Relaxed surfaces of Ca5CdO6 (C2/m)

Miller indices refer to the conventional cell with roughly a = 5.9 Å, b = 10.1 Å, c = 5.9 Å, beta = 109.5°. A slab's termination, or an adsorbate's site, needn't be the most stable one. Unless it was free, the lattice is the bulk crystal's, which may come from another functional.

A (131) slab (25 Ca, 5 Cd and 30 O atoms), relaxed in r2SCAN:
60
Lattice="7.5501 0 0 3.0183 9.0631 0 0 0 24.61" pbc="T T F"
Ca 5.29 0.737 7.538
O 6.044 3.023 7.539
Ca 3.774 3.793 7.546
Ca 6.819 5.291 7.543
Ca 5.251 8.296 7.519
O 7.549 0 7.575
O 3.014 1.507 7.56
Ca 8.298 2.266 7.563
O 9.054 4.528 7.581
O 4.527 6.042 7.573
Cd 9.811 6.796 7.642
O 7.548 7.545 7.568
O 5.28 0.729 9.888
Ca 3.033 1.503 9.905
O 0.775 2.258 9.901
Cd 6.035 3.024 9.891
O 3.751 3.786 9.9
Ca 9.045 4.536 9.918
O 6.801 5.309 9.899
Ca 4.53 6.043 9.924
Ca 7.543 7.551 9.919
O 5.281 8.303 9.867
Ca 3.024 9.058 9.927
O 2.263 6.795 9.992
O 7.543 0.006 12.306
Ca 5.272 0.761 12.275
O 3.021 1.528 12.294
Ca 8.303 2.266 12.3
O 6.04 3.024 12.304
Ca 3.774 3.776 12.305
O 1.508 4.527 12.306
Ca 6.794 5.285 12.31
O 4.527 6.023 12.316
Ca 2.275 6.791 12.335
O 7.555 7.545 12.304
Cd 5.283 8.307 12.305
O 5.285 0.756 14.617
Ca 0.005 0 14.691
Ca 3.018 1.509 14.686
O 0.747 2.242 14.711
Ca 6.052 3.015 14.692
O 3.797 3.765 14.71
Cd 1.513 4.527 14.719
O 6.773 5.294 14.709
Ca 4.515 6.048 14.705
O 9.818 6.822 14.722
Ca 7.543 7.556 14.683
O 5.285 8.311 14.743
O 7.55 0.006 17.042
Cd 5.287 0.755 16.968
O 3.02 1.509 17.037
O 6.044 3.023 17.029
Ca 6.8 5.285 17.047
O 4.534 6.044 17.05
O 7.549 7.551 17.035
Ca 8.279 2.26 17.067
Ca 3.774 3.758 17.064
O 9.054 4.528 17.071
Ca 9.808 6.815 17.072
Ca 5.315 8.318 17.09

A (10-1) slab (25 Ca, 5 Cd and 30 O atoms), relaxed in r2SCAN:
60
Lattice="6.7534 0 0 0 10.1307 0 0 0 24.6143" pbc="T T F"
O 3.378 0 7.544
Ca 1.69 1.71 7.549
Ca 5.063 5.065 7.505
Ca 1.69 8.421 7.549
O 6.747 0 7.574
Ca 5.059 1.677 7.564
O 3.379 3.375 7.573
O 6.749 3.377 7.572
Cd 1.688 5.065 7.633
O 3.379 6.756 7.573
O 6.749 6.753 7.572
Ca 5.059 8.453 7.564
Ca 0.005 0 9.907
Cd 3.372 0 9.9
O 1.673 1.708 9.903
O 5.081 1.704 9.903
Ca 3.381 3.38 9.924
Ca 6.749 3.4 9.921
O 5.063 5.065 9.868
Ca 6.749 6.731 9.921
Ca 3.381 6.751 9.924
O 1.673 8.423 9.903
O 5.081 8.426 9.903
O 1.69 5.065 9.981
O 0.004 0 12.294
O 3.375 0 12.32
Ca 1.69 1.672 12.307
Ca 5.066 1.686 12.307
O 0.005 3.36 12.307
O 3.374 3.36 12.308
Ca 1.69 5.065 12.307
Cd 5.066 5.065 12.307
O 0.005 6.77 12.307
O 3.374 6.77 12.308
Ca 5.066 8.445 12.307
Ca 1.69 8.459 12.307
O 1.689 5.065 14.634
Cd 0.007 0 14.714
Ca 3.374 0 14.707
O 1.706 1.708 14.712
O 5.052 1.704 14.711
Ca 3.384 3.4 14.693
Ca 6.751 3.38 14.69
O 5.069 5.065 14.747
Ca 3.384 6.731 14.693
Ca 6.751 6.751 14.69
O 1.706 8.423 14.712
O 5.052 8.426 14.711
O 3.386 0 17.041
O 0 3.375 17.041
O 3.384 3.377 17.043
Cd 1.691 5.065 16.981
O 0 6.756 17.041
O 3.384 6.753 17.043
O 0.001 0 17.07
Ca 1.689 1.71 17.066
Ca 5.073 1.677 17.05
Ca 5.07 5.065 17.109
Ca 1.689 8.421 17.066
Ca 5.073 8.453 17.05
